Relaxed crystal structures

ZnBe4Te5 (R3m), relaxed in r2SCAN+rVV10:
{"group": "R3m", "cell": {"a": 4.049, "c": 49.717}, "sites": [["Zn", "3a", 0, 0, 0], ["Be", "3a", 0, 0, 0.4016], ["Be", "3a", 0, 0, 0.8001], ["Be", "3a", 0, 0, 0.1985], ["Be", "3a", 0, 0, 0.5968], ["Te", "3a", 0, 0, 0.0525], ["Te", "3a", 0, 0, 0.4508], ["Te", "3a", 0, 0, 0.8492], ["Te", "3a", 0, 0, 0.2476], ["Te", "3a", 0, 0, 0.6457]]}

ZnSi2Te (R3m), relaxed in r2SCAN+rVV10:
{"group": "R3m", "cell": {"a": 4.01, "c": 20.431}, "sites": [["Zn", "3a", 0, 0, 0], ["Si", "3a", 0, 0, 0.1159], ["Si", "3a", 0, 0, 0.4834], ["Te", "3a", 0, 0, 0.6099]]}

ZnBe4Te5 (I-4m2), relaxed in r2SCAN+rVV10:
{"group": "I-4m2", "cell": {"a": 4.043, "c": 28.748}, "sites": [["Zn", "2a", 0, 0, 0], ["Be", "4e", 0, 0, 0.2016], ["Be", "4e", 0, 0, 0.3955], ["Te", "4f", 0, 0.5, 0.0566], ["Te", "2c", 0, 0.5, 0.25], ["Te", "4f", 0, 0.5, 0.6531]]}
